Relaxed structures from a DFT study of an adlayer of SiCl on Si-terminated TaSi2(10-12)

They can include metastable forms and reference structures, such as a clean host or a free molecule. Learned potentials proposed many of the starting structures, and made any amorphous part.

A slab (Cl13Si73Ta27), relaxed in rev-vdW-DF2 with the first 45 atoms held:
113
Lattice="14.3049 0 0 -4.6427 10.6756 0 0 0 25" pbc="T T F"
Si 10.787 1.638 6
Si 6.519 2.264 6.038
Si -0.298 5.197 6
Si 9.74 5.822 6.038
Si 2.923 8.755 6
Si -1.344 9.381 6.038
Si 13.721 0.529 6.488
Si 2.636 4.087 6.488
Si 5.857 7.646 6.488
Ta 8.317 0.564 6.88
Si 4.068 1.101 6.86
Ta 11.538 4.123 6.88
Si 7.289 4.66 6.86
Ta 0.454 7.681 6.88
Si 10.509 8.218 6.86
Ta 0.257 3.004 7.31
Ta 3.478 6.563 7.31
Ta 6.698 10.121 7.31
Ta 1.67 0.107 7.74
Ta 4.891 3.665 7.74
Ta 8.112 7.224 7.74
Si 9.069 3.049 7.759
Si -2.015 6.607 7.759
Si 1.205 10.166 7.759
Si 12.182 1.921 8.132
Si 1.098 5.48 8.132
Si 4.319 9.038 8.132
Si 6.761 2.045 8.581
Si 2.493 2.671 8.62
Si 9.981 5.604 8.581
Si 5.714 6.229 8.62
Si -1.103 9.162 8.581
Si 8.935 9.788 8.62
Si 9.695 0.936 9.069
Si -1.389 4.494 9.069
Si 1.831 8.053 9.069
Si 0.042 1.508 9.442
Si 3.263 5.067 9.442
Si 6.483 8.625 9.442
Ta 4.291 0.971 9.461
Ta 7.512 4.53 9.461
Ta 10.733 8.088 9.461
Ta 10.536 3.411 9.891
Ta -0.548 6.97 9.891
Ta 2.672 10.528 9.891
Si 5.078 3.441 10.338
Ta 0.868 4.074 10.335
Si 8.259 7 10.292
Si -2.817 10.575 10.333
Ta 11.942 0.526 10.38
Ta 4.074 7.633 10.397
Si 8.189 2.305 10.693
Si 11.406 5.86 10.679
Si 0.322 9.394 10.72
Si 2.755 2.439 11.138
Si 5.958 5.971 11.129
Si 9.216 9.58 11.13
Si 12.777 3.109 11.211
Si 1.675 6.659 11.219
Si 4.885 10.244 11.212
Si 5.663 1.31 11.61
Si 8.888 4.874 11.631
Si -2.147 8.456 11.61
Ta 0.293 1.424 12.043
Ta 3.531 4.949 11.968
Ta 6.703 8.552 12.024
Si 10.36 1.966 12.107
Si -0.716 5.514 12.109
Si 2.467 9.108 12.148
Ta 9.73 7.328 12.346
Ta 3.28 0.207 12.466
Ta 6.54 3.74 12.565
Ta 7.889 1.001 12.871
Ta 11.124 4.539 12.866
Si 12.316 0.232 13.047
Si 1.192 3.954 12.977
Ta 0.045 8.044 13.028
Si 7.39 6.371 13.15
Si 4.531 7.321 13.104
Si 4.044 2.665 13.302
Si -3.91 9.838 13.377
Si -2.316 6.982 13.631
Si 12.954 2.767 13.739
Si 2.089 6.274 13.654
Si 0.925 10.477 13.724
Si 8.925 3.329 13.814
Si 4.972 9.838 13.773
Si 1.913 1.865 14.085
Si 8.369 8.761 14.065
Si 4.861 5.192 14.163
Si 6.013 1.941 14.549
Si 9.616 5.92 14.536
Si -1.944 9.207 14.556
Si 7.356 4.826 14.912
Si -1.684 4.784 14.999
Si 0.263 6.149 15.043
Si 9.313 1.292 15.107
Si 11.671 1.325 15.063
Si 3.633 8.353 15.114
Si 1.342 8.821 15.316
Cl 3.847 4.748 15.931
Cl 7.548 8.457 15.937
Cl 1.479 1.992 16.104
Cl 10.091 6.529 16.467
Cl 5.793 2.039 16.595
Cl -2.086 9.395 16.61
Cl 12.514 0.797 16.874
Cl 12.24 4.164 16.945
Cl 7.038 5.078 16.936
Cl 0.876 6.047 17.04
Cl 4.418 7.846 16.961
Cl 8.85 0.85 17.079
Cl 1.082 9.341 17.3

A slab (Cl16Si76Ta27), relaxed in rev-vdW-DF2 with the first 45 atoms held:
119
Lattice="14.3049 0 0 -4.6427 10.6756 0 0 0 25" pbc="T T F"
Si 10.787 1.638 6
Si 6.519 2.264 6.038
Si -0.298 5.197 6
Si 9.74 5.822 6.038
Si 2.923 8.755 6
Si -1.344 9.381 6.038
Si 13.721 0.529 6.488
Si 2.636 4.087 6.488
Si 5.857 7.646 6.488
Ta 8.317 0.564 6.88
Si 4.068 1.101 6.86
Ta 11.538 4.123 6.88
Si 7.289 4.66 6.86
Ta 0.454 7.681 6.88
Si 10.509 8.218 6.86
Ta 0.257 3.004 7.31
Ta 3.478 6.563 7.31
Ta 6.698 10.121 7.31
Ta 1.67 0.107 7.74
Ta 4.891 3.665 7.74
Ta 8.112 7.224 7.74
Si 9.069 3.049 7.759
Si -2.015 6.607 7.759
Si 1.205 10.166 7.759
Si 12.182 1.921 8.132
Si 1.098 5.48 8.132
Si 4.319 9.038 8.132
Si 6.761 2.045 8.581
Si 2.493 2.671 8.62
Si 9.981 5.604 8.581
Si 5.714 6.229 8.62
Si -1.103 9.162 8.581
Si 8.935 9.788 8.62
Si 9.695 0.936 9.069
Si -1.389 4.494 9.069
Si 1.831 8.053 9.069
Si 0.042 1.508 9.442
Si 3.263 5.067 9.442
Si 6.483 8.625 9.442
Ta 4.291 0.971 9.461
Ta 7.512 4.53 9.461
Ta 10.733 8.088 9.461
Ta 10.536 3.411 9.891
Ta -0.548 6.97 9.891
Ta 2.672 10.528 9.891
Si 5.064 3.451 10.333
Ta 0.864 4.088 10.324
Si 8.304 7.015 10.332
Si -2.807 10.56 10.307
Ta 11.945 0.528 10.404
Ta 4.084 7.621 10.397
Si 8.178 2.302 10.722
Si 11.397 5.875 10.739
Si 0.331 9.412 10.693
Si 2.766 2.458 11.107
Si 5.952 5.98 11.136
Si 4.896 10.204 11.147
Si 12.76 3.099 11.172
Si 1.683 6.661 11.174
Si 9.179 9.569 11.151
Si 5.728 1.31 11.603
Si -2.176 8.425 11.628
Si 8.9 4.85 11.662
Ta 0.3 1.476 12.049
Ta 3.479 4.967 11.982
Ta 6.715 8.519 11.968
Si 10.363 1.928 12.131
Si -0.749 5.501 12.178
Si 2.472 9.05 12.169
Ta 3.362 0.228 12.363
Ta 6.487 3.762 12.547
Ta 9.76 7.374 12.539
Ta 0.021 8.032 12.848
Ta 7.941 0.908 12.948
Si 1.099 3.907 12.93
Ta 11.108 4.437 12.938
Si 12.396 0.51 13.245
Si 4.061 2.677 13.243
Si 7.354 6.356 13.173
Si 4.431 7.481 13.167
Si -3.645 9.994 13.156
Si 5.25 9.893 13.588
Si 8.866 3.19 13.723
Si 1.702 6.099 13.684
Si -1.071 3.075 13.768
Si 1.031 10.265 13.786
Si -2.079 6.776 13.939
Si 2.012 1.807 14.019
Si 4.849 5.301 14.117
Si 8.143 8.952 14.056
Si 5.96 1.834 14.489
Si 9.502 5.707 14.533
Si -1.568 9.406 14.476
Si 7.314 4.727 14.893
Si 10.539 8.434 14.908
Si 11.121 0.899 15.301
Si 3.845 8.607 15.309
Si 8.814 0.364 15.436
Si 10.902 3.25 15.418
Si 1.493 8.775 15.718
Cl 3.896 4.656 15.841
Cl 7.2 8.246 15.778
Si 1.125 6.491 15.936
Cl 1.611 2.013 16.033
Si -1.153 6.053 16.034
Si -1.257 3.705 16.101
Cl -1.192 10.08 16.394
Cl 5.813 2.003 16.541
Cl 9.861 6.363 16.504
Cl 10.053 9.417 16.681
Cl 6.86 5.108 16.87
Cl 12.022 0.456 17.113
Cl 4.491 7.724 17.078
Cl 9.708 3.403 17.154
Cl 8.578 0.499 17.51
Cl 1.409 9.32 17.741
Cl 1.765 5.781 17.8
Cl -1.659 6.829 17.903
Cl -0.666 3.192 18.026

A slab (Cl16Si76Ta27), relaxed in rev-vdW-DF2 with the first 45 atoms held:
119
Lattice="14.3049 0 0 -4.6427 10.6756 0 0 0 25" pbc="T T F"
Si 10.787 1.638 6
Si 6.519 2.264 6.038
Si -0.298 5.197 6
Si 9.74 5.822 6.038
Si 2.923 8.755 6
Si -1.344 9.381 6.038
Si 13.721 0.529 6.488
Si 2.636 4.087 6.488
Si 5.857 7.646 6.488
Ta 8.317 0.564 6.88
Si 4.068 1.101 6.86
Ta 11.538 4.123 6.88
Si 7.289 4.66 6.86
Ta 0.454 7.681 6.88
Si 10.509 8.218 6.86
Ta 0.257 3.004 7.31
Ta 3.478 6.563 7.31
Ta 6.698 10.121 7.31
Ta 1.67 0.107 7.74
Ta 4.891 3.665 7.74
Ta 8.112 7.224 7.74
Si 9.069 3.049 7.759
Si -2.015 6.607 7.759
Si 1.205 10.166 7.759
Si 12.182 1.921 8.132
Si 1.098 5.48 8.132
Si 4.319 9.038 8.132
Si 6.761 2.045 8.581
Si 2.493 2.671 8.62
Si 9.981 5.604 8.581
Si 5.714 6.229 8.62
Si -1.103 9.162 8.581
Si 8.935 9.788 8.62
Si 9.695 0.936 9.069
Si -1.389 4.494 9.069
Si 1.831 8.053 9.069
Si 0.042 1.508 9.442
Si 3.263 5.067 9.442
Si 6.483 8.625 9.442
Ta 4.291 0.971 9.461
Ta 7.512 4.53 9.461
Ta 10.733 8.088 9.461
Ta 10.536 3.411 9.891
Ta -0.548 6.97 9.891
Ta 2.672 10.528 9.891
Si 5.067 3.449 10.327
Ta 0.864 4.09 10.327
Si 8.292 7.022 10.339
Si -2.801 10.559 10.308
Ta 11.94 0.523 10.416
Ta 4.089 7.629 10.4
Si 8.186 2.312 10.694
Si 11.398 5.868 10.748
Si 0.334 9.414 10.689
Si 2.764 2.457 11.105
Si 5.959 5.973 11.134
Si 9.18 9.562 11.145
Si 12.757 3.089 11.176
Si 1.687 6.659 11.171
Si 4.893 10.228 11.224
Si 5.691 1.311 11.58
Si 8.919 4.866 11.632
Si -2.181 8.423 11.624
Ta 0.317 1.474 12.042
Ta 3.494 4.976 11.985
Ta 6.696 8.529 11.992
Si 10.332 1.933 12.115
Si -0.745 5.487 12.186
Si 2.454 9.046 12.159
Ta 3.364 0.227 12.369
Ta 6.516 3.732 12.527
Ta 9.757 7.368 12.532
Ta 0.01 8.011 12.82
Ta 7.883 0.926 12.853
Si 1.131 3.915 12.944
Ta 11.101 4.43 12.98
Si 4.404 7.415 13.129
Si 12.477 0.453 13.179
Si 4.052 2.695 13.229
Si 7.359 6.355 13.165
Si -3.64 9.99 13.152
Si 1.72 6.128 13.701
Si -1.029 3.079 13.751
Si 8.833 3.244 13.774
Si 1.048 10.21 13.832
Si -2.096 6.787 13.947
Si 5.178 9.935 13.853
Si 2.028 1.796 14.028
Si 4.853 5.251 14.122
Si 8.134 8.904 14.062
Si 5.922 1.802 14.442
Si 9.494 5.729 14.544
Si -1.535 9.371 14.461
Si 7.277 4.728 14.895
Si 10.536 8.459 14.899
Si 8.924 1.235 15.134
Si 11.311 0.898 15.191
Si 3.871 8.54 15.235
Si 10.985 3.279 15.443
Cl 7.233 8.193 15.799
Si 1.601 8.899 15.812
Cl 3.887 4.696 15.865
Si 1.107 6.626 15.944
Si -1.144 6.059 16.042
Cl 1.699 1.926 16.056
Si -1.148 3.691 16.083
Cl -1.128 9.886 16.432
Cl 5.661 1.97 16.49
Cl 9.823 6.379 16.514
Cl 10.058 9.449 16.675
Cl 6.905 4.982 16.907
Cl 11.912 0.401 17.102
Cl 8.546 0.661 17.066
Cl 4.544 7.778 17.056
Cl 9.976 3.452 17.299
Cl 1.766 5.88 17.793
Cl 1.582 9.439 17.84
Cl -1.693 6.729 17.939
Cl -0.557 3.134 17.992

A slab (Cl16Si76Ta27), relaxed in rev-vdW-DF2 with the first 45 atoms held:
119
Lattice="14.3049 0 0 -4.6427 10.6756 0 0 0 25" pbc="T T F"
Si 10.787 1.638 6
Si 6.519 2.264 6.038
Si -0.298 5.197 6
Si 9.74 5.822 6.038
Si 2.923 8.755 6
Si -1.344 9.381 6.038
Si 13.721 0.529 6.488
Si 2.636 4.087 6.488
Si 5.857 7.646 6.488
Ta 8.317 0.564 6.88
Si 4.068 1.101 6.86
Ta 11.538 4.123 6.88
Si 7.289 4.66 6.86
Ta 0.454 7.681 6.88
Si 10.509 8.218 6.86
Ta 0.257 3.004 7.31
Ta 3.478 6.563 7.31
Ta 6.698 10.121 7.31
Ta 1.67 0.107 7.74
Ta 4.891 3.665 7.74
Ta 8.112 7.224 7.74
Si 9.069 3.049 7.759
Si -2.015 6.607 7.759
Si 1.205 10.166 7.759
Si 12.182 1.921 8.132
Si 1.098 5.48 8.132
Si 4.319 9.038 8.132
Si 6.761 2.045 8.581
Si 2.493 2.671 8.62
Si 9.981 5.604 8.581
Si 5.714 6.229 8.62
Si -1.103 9.162 8.581
Si 8.935 9.788 8.62
Si 9.695 0.936 9.069
Si -1.389 4.494 9.069
Si 1.831 8.053 9.069
Si 0.042 1.508 9.442
Si 3.263 5.067 9.442
Si 6.483 8.625 9.442
Ta 4.291 0.971 9.461
Ta 7.512 4.53 9.461
Ta 10.733 8.088 9.461
Ta 10.536 3.411 9.891
Ta -0.548 6.97 9.891
Ta 2.672 10.528 9.891
Si 5.065 3.448 10.331
Ta 0.866 4.087 10.331
Si 8.295 7.018 10.337
Ta 4.088 7.61 10.33
Si -2.788 10.566 10.325
Ta 11.943 0.521 10.416
Si 8.181 2.306 10.725
Si 0.341 9.419 10.697
Si 11.388 5.877 10.762
Si 2.756 2.443 11.101
Si 5.963 5.984 11.127
Si 12.76 3.092 11.176
Si 1.684 6.656 11.158
Si 9.176 9.581 11.159
Si 4.892 10.223 11.191
Si 5.751 1.31 11.553
Si -2.179 8.433 11.632
Si 8.911 4.851 11.664
Ta 3.494 4.985 11.972
Ta 6.685 8.522 11.957
Ta 0.302 1.469 12.066
Si 10.354 1.901 12.145
Si -0.755 5.487 12.183
Si 2.478 9.038 12.171
Ta 3.416 0.25 12.432
Ta 6.484 3.766 12.548
Ta 9.734 7.398 12.527
Ta 0.025 8.004 12.812
Ta 7.911 0.898 12.94
Si 1.14 3.948 12.953
Ta 11.126 4.437 12.988
Si 4.316 7.453 12.975
Si 3.975 2.768 13.194
Si 7.349 6.351 13.179
Si -3.621 9.979 13.151
Si 12.373 0.524 13.3
Si -1.025 3.055 13.748
Si 1.762 6.17 13.716
Si 5.025 9.65 13.672
Si 8.864 3.159 13.76
Si 1.129 10.089 13.932
Si 1.998 1.797 14.04
Si -2.044 6.776 13.976
Si 4.925 5.41 14.063
Si 8.064 8.932 14.052
Si 5.801 1.754 14.319
Si 9.505 5.741 14.517
Si -1.521 9.31 14.483
Si 7.367 4.666 14.91
Si 10.531 8.422 14.891
Si 11.141 1.095 15.38
Si 8.791 0.817 15.47
Si 11.138 3.461 15.503
Cl 7.177 8.209 15.796
Si 4.094 9.17 15.826
Cl 4.076 5.124 15.919
Si -0.944 3.736 16.045
Si -0.979 6.101 16.039
Si 1.255 6.707 16.006
Si 1.742 8.979 15.991
Cl 1.79 1.987 16.076
Cl 5.252 1.998 16.306
Cl 9.831 6.572 16.457
Cl 9.974 9.635 16.517
Cl -1.143 9.771 16.469
Cl 7.028 4.88 16.926
Cl 11.85 0.473 17.229
Cl 8.202 1.606 17.31
Cl 10.301 3.79 17.408
Cl 4.755 8.356 17.622
Cl 1.901 5.996 17.877
Cl -1.648 6.657 17.931
Cl -0.444 3.156 17.972
Cl 1.568 9.648 17.962

A slab (Cl16Si76Ta27), relaxed in rev-vdW-DF2 with the first 45 atoms held:
119
Lattice="14.3049 0 0 -4.6427 10.6756 0 0 0 25" pbc="T T F"
Si 10.787 1.638 6
Si 6.519 2.264 6.038
Si -0.298 5.197 6
Si 9.74 5.822 6.038
Si 2.923 8.755 6
Si -1.344 9.381 6.038
Si 13.721 0.529 6.488
Si 2.636 4.087 6.488
Si 5.857 7.646 6.488
Ta 8.317 0.564 6.88
Si 4.068 1.101 6.86
Ta 11.538 4.123 6.88
Si 7.289 4.66 6.86
Ta 0.454 7.681 6.88
Si 10.509 8.218 6.86
Ta 0.257 3.004 7.31
Ta 3.478 6.563 7.31
Ta 6.698 10.121 7.31
Ta 1.67 0.107 7.74
Ta 4.891 3.665 7.74
Ta 8.112 7.224 7.74
Si 9.069 3.049 7.759
Si -2.015 6.607 7.759
Si 1.205 10.166 7.759
Si 12.182 1.921 8.132
Si 1.098 5.48 8.132
Si 4.319 9.038 8.132
Si 6.761 2.045 8.581
Si 2.493 2.671 8.62
Si 9.981 5.604 8.581
Si 5.714 6.229 8.62
Si -1.103 9.162 8.581
Si 8.935 9.788 8.62
Si 9.695 0.936 9.069
Si -1.389 4.494 9.069
Si 1.831 8.053 9.069
Si 0.042 1.508 9.442
Si 3.263 5.067 9.442
Si 6.483 8.625 9.442
Ta 4.291 0.971 9.461
Ta 7.512 4.53 9.461
Ta 10.733 8.088 9.461
Ta 10.536 3.411 9.891
Ta -0.548 6.97 9.891
Ta 2.672 10.528 9.891
Si 5.062 3.436 10.314
Si 8.253 7.029 10.311
Ta 4.077 7.638 10.341
Si -2.797 10.586 10.308
Ta 11.951 0.514 10.386
Ta 0.833 4.055 10.368
Si 8.2 2.301 10.728
Si 11.407 5.866 10.674
Si 0.333 9.413 10.691
Si 5.992 6.033 11.124
Si 9.198 9.56 11.105
Si 2.74 2.494 11.158
Si 1.67 6.532 11.18
Si 4.91 10.241 11.22
Si 12.719 3.044 11.292
Si 5.723 1.302 11.628
Si 8.884 4.956 11.622
Si -2.169 8.465 11.61
Ta 0.325 1.336 11.93
Ta 3.631 5.002 12.021
Si -0.808 5.562 12.144
Ta 6.704 8.557 12.077
Si 10.367 1.967 12.163
Si 2.427 9.103 12.197
Ta 9.752 7.355 12.348
Ta 3.36 0.263 12.426
Ta 6.485 3.774 12.496
Ta 7.917 0.899 12.938
Ta 11.083 4.551 12.87
Si 4.268 7.544 12.947
Ta 0.016 8.012 12.876
Si 12.351 0.447 13.075
Si 0.44 3.628 13.136
Si 4.139 2.681 13.232
Si -3.72 9.749 13.218
Si 7.622 6.333 13.546
Si 8.806 3.506 13.575
Si 2.152 6.579 13.569
Si -2.354 7.017 13.844
Si 4.968 9.701 13.825
Si 5.408 5.63 13.89
Si 1.003 10.316 13.881
Si 1.88 1.664 14.013
Si 8.42 8.923 13.971
Si 2.431 4.154 14.269
Si -1.643 9.324 14.43
Si -1.453 3.679 14.552
Si 6.287 2.222 14.674
Si 11.694 1.696 15.042
Si 0.35 6.681 15.043
Si 9.262 1.699 15.081
Si 10.22 5.086 15.375
Cl 1.12 1.26 15.9
Cl 4.973 5.694 15.924
Si 8.028 5.651 15.856
Cl 8.342 8.868 16.02
Cl 4.669 1.946 16.083
Si 4.205 9.375 16.097
Si 1.816 9.659 16.119
Si 7.643 3.379 16.166
Si -2.622 6.623 16.231
Cl 2.331 4.226 16.348
Si -0.866 5.123 16.307
Cl -1.331 9.586 16.468
Cl 12.365 1.106 16.946
Cl 1.399 7.586 16.859
Cl 9.232 0.602 17.126
Cl 10.428 3.783 17.145
Cl 4.782 8.243 17.739
Cl 7.78 6.41 17.783
Cl -3.172 7.497 18.026
Cl 1.518 10.487 18.005
Cl 7.222 3.054 18.178
Cl -0.281 4.61 18.221

A slab (Cl17Si77Ta27), relaxed in rev-vdW-DF2 with the first 45 atoms held:
121
Lattice="14.3049 0 0 -4.6427 10.6756 0 0 0 25" pbc="T T F"
Si 10.787 1.638 6
Si 6.519 2.264 6.038
Si -0.298 5.197 6
Si 9.74 5.822 6.038
Si 2.923 8.755 6
Si -1.344 9.381 6.038
Si 13.721 0.529 6.488
Si 2.636 4.087 6.488
Si 5.857 7.646 6.488
Ta 8.317 0.564 6.88
Si 4.068 1.101 6.86
Ta 11.538 4.123 6.88
Si 7.289 4.66 6.86
Ta 0.454 7.681 6.88
Si 10.509 8.218 6.86
Ta 0.257 3.004 7.31
Ta 3.478 6.563 7.31
Ta 6.698 10.121 7.31
Ta 1.67 0.107 7.74
Ta 4.891 3.665 7.74
Ta 8.112 7.224 7.74
Si 9.069 3.049 7.759
Si -2.015 6.607 7.759
Si 1.205 10.166 7.759
Si 12.182 1.921 8.132
Si 1.098 5.48 8.132
Si 4.319 9.038 8.132
Si 6.761 2.045 8.581
Si 2.493 2.671 8.62
Si 9.981 5.604 8.581
Si 5.714 6.229 8.62
Si -1.103 9.162 8.581
Si 8.935 9.788 8.62
Si 9.695 0.936 9.069
Si -1.389 4.494 9.069
Si 1.831 8.053 9.069
Si 0.042 1.508 9.442
Si 3.263 5.067 9.442
Si 6.483 8.625 9.442
Ta 4.291 0.971 9.461
Ta 7.512 4.53 9.461
Ta 10.733 8.088 9.461
Ta 10.536 3.411 9.891
Ta -0.548 6.97 9.891
Ta 2.672 10.528 9.891
Si 5.055 3.449 10.294
Ta 0.84 4.06 10.348
Si 8.271 7.037 10.331
Ta 4.074 7.646 10.342
Si -2.792 10.599 10.323
Ta 11.946 0.503 10.379
Si 8.202 2.3 10.716
Si 11.386 5.862 10.684
Si 0.317 9.42 10.733
Si 6.01 6.051 11.11
Si 9.19 9.561 11.118
Si 2.753 2.512 11.159
Si 1.677 6.526 11.157
Si 4.914 10.248 11.219
Si 12.712 3.051 11.279
Si 5.728 1.313 11.633
Si 8.914 4.954 11.593
Si -2.194 8.466 11.649
Ta 0.328 1.392 11.938
Ta 3.662 5.026 12.02
Ta 6.703 8.545 12.013
Si 10.392 1.92 12.138
Si -0.786 5.543 12.091
Si 2.44 9.133 12.226
Ta 6.488 3.781 12.427
Ta 3.348 0.298 12.473
Ta 9.717 7.4 12.476
Ta 7.922 0.932 12.949
Ta 11.083 4.48 12.883
Si 4.29 7.508 12.961
Ta -0.024 8.008 12.964
Si 12.414 0.429 13.09
Si 0.518 3.714 13.087
Si 4.176 2.721 13.221
Si -3.728 9.924 13.189
Si 8.81 3.416 13.506
Si 2.074 6.635 13.544
Si 7.85 5.99 13.642
Si -2.31 6.746 13.618
Si 4.895 9.671 13.788
Si 5.547 5.691 13.891
Si 1.003 10.405 13.877
Si 1.892 1.764 14.012
Si 8.178 8.915 14.084
Si 2.483 4.256 14.237
Si -1.424 3.415 14.432
Si -1.585 9.502 14.566
Si 6.445 2.438 14.728
Si 11.717 1.52 15.075
Si 10.553 8.325 15.059
Si 9.317 1.624 15.157
Si -0.277 7.005 15.327
Si 11.076 4.909 15.658
Si 8.712 5.397 15.827
Cl 7.087 8.517 15.822
Cl 1.207 1.619 15.957
Cl 4.735 2.205 16.026
Cl 5.454 5.468 15.971
Si 4.078 9.245 16.032
Si 1.735 9.722 16.095
Si -0.675 4.832 16.154
Si 8.021 3.21 16.294
Cl 2.473 4.618 16.284
Si -2.301 6.93 16.471
Cl -1.237 10.037 16.57
Cl 9.936 9.277 16.846
Cl 12.485 0.888 16.901
Cl 1.159 7.694 16.951
Cl 9.417 0.26 17.184
Cl 10.862 3.678 17.442
Cl 4.354 7.881 17.586
Cl 8.427 6.363 17.659
Cl 6.236 0.006 17.929
Cl -0.191 4.312 18.086
Cl 7.488 3.091 18.291
Cl -2.366 7.089 18.533

A slab (Cl17Si77Ta27), relaxed in rev-vdW-DF2 with the first 45 atoms held:
121
Lattice="14.3049 0 0 -4.6427 10.6756 0 0 0 25" pbc="T T F"
Si 10.787 1.638 6
Si 6.519 2.264 6.038
Si -0.298 5.197 6
Si 9.74 5.822 6.038
Si 2.923 8.755 6
Si -1.344 9.381 6.038
Si 13.721 0.529 6.488
Si 2.636 4.087 6.488
Si 5.857 7.646 6.488
Ta 8.317 0.564 6.88
Si 4.068 1.101 6.86
Ta 11.538 4.123 6.88
Si 7.289 4.66 6.86
Ta 0.454 7.681 6.88
Si 10.509 8.218 6.86
Ta 0.257 3.004 7.31
Ta 3.478 6.563 7.31
Ta 6.698 10.121 7.31
Ta 1.67 0.107 7.74
Ta 4.891 3.665 7.74
Ta 8.112 7.224 7.74
Si 9.069 3.049 7.759
Si -2.015 6.607 7.759
Si 1.205 10.166 7.759
Si 12.182 1.921 8.132
Si 1.098 5.48 8.132
Si 4.319 9.038 8.132
Si 6.761 2.045 8.581
Si 2.493 2.671 8.62
Si 9.981 5.604 8.581
Si 5.714 6.229 8.62
Si -1.103 9.162 8.581
Si 8.935 9.788 8.62
Si 9.695 0.936 9.069
Si -1.389 4.494 9.069
Si 1.831 8.053 9.069
Si 0.042 1.508 9.442
Si 3.263 5.067 9.442
Si 6.483 8.625 9.442
Ta 4.291 0.971 9.461
Ta 7.512 4.53 9.461
Ta 10.733 8.088 9.461
Ta 10.536 3.411 9.891
Ta -0.548 6.97 9.891
Ta 2.672 10.528 9.891
Ta 0.859 4.077 10.309
Si 8.293 6.999 10.307
Ta 4.08 7.62 10.305
Si -2.801 10.549 10.316
Ta 11.932 0.526 10.419
Si 5.073 3.451 10.357
Si 8.182 2.306 10.722
Si 0.34 9.41 10.67
Si 11.372 5.872 10.754
Si 2.721 2.438 11.146
Si 5.981 6.004 11.129
Si 9.145 9.58 11.089
Si 12.744 3.1 11.19
Si 1.683 6.59 11.172
Si 4.894 10.21 11.18
Si 5.741 1.294 11.576
Si -2.183 8.411 11.608
Si 8.926 4.847 11.682
Ta 0.259 1.432 12.004
Ta 6.721 8.554 12.002
Si 10.347 1.918 12.116
Ta 3.561 4.978 12.125
Si -0.79 5.551 12.172
Si 2.427 9.107 12.161
Ta 3.359 0.174 12.442
Ta 9.712 7.435 12.436
Ta 6.545 3.776 12.576
Ta 0.009 8.093 12.834
Ta 7.919 0.919 12.917
Si 0.824 3.903 12.923
Si 4.215 7.545 12.882
Ta 11.139 4.457 13.008
Si -3.719 9.859 13.043
Si 4.141 2.598 13.214
Si 7.438 6.354 13.188
Si 12.244 0.352 13.259
Si 2.063 6.704 13.744
Si 5.027 9.69 13.694
Si -1.156 2.825 13.802
Si 8.964 3.107 13.804
Si 1.072 10.258 13.924
Si 1.899 1.604 14.002
Si 5.295 5.663 14.005
Si -1.955 6.724 13.992
Si 8.53 8.992 14.266
Si 2.612 3.974 14.385
Si 5.995 1.905 14.484
Si 9.635 5.945 14.512
Si -1.875 9.196 14.58
Si 7.658 4.625 15.007
Si 11.325 1.284 15.345
Si 8.928 1.112 15.469
Si 11.298 3.659 15.522
Cl 7.212 8.223 15.751
Cl 1.125 1.112 15.927
Cl 4.689 6.229 15.913
Si 10.298 9.17 15.935
Si 4.204 9.499 15.914
Si -0.767 3.806 16.011
Si -0.701 6.17 15.994
Si 1.836 9.291 16.017
Si 1.47 7.001 16.068
Cl 5.397 2.177 16.446
Cl 2.59 3.934 16.435
Cl 10.046 6.873 16.438
Cl -1.003 9.814 16.417
Cl 7.238 4.903 17.001
Cl 12.129 0.528 17.098
Cl 8.412 1.794 17.378
Cl 10.432 4.059 17.394
Cl 4.926 8.98 17.795
Cl -1.42 6.68 17.887
Cl -0.295 3.224 17.951
Cl 2.16 6.584 18.013
Cl -4.032 9.487 18.009
Cl 1.598 9.977 17.977
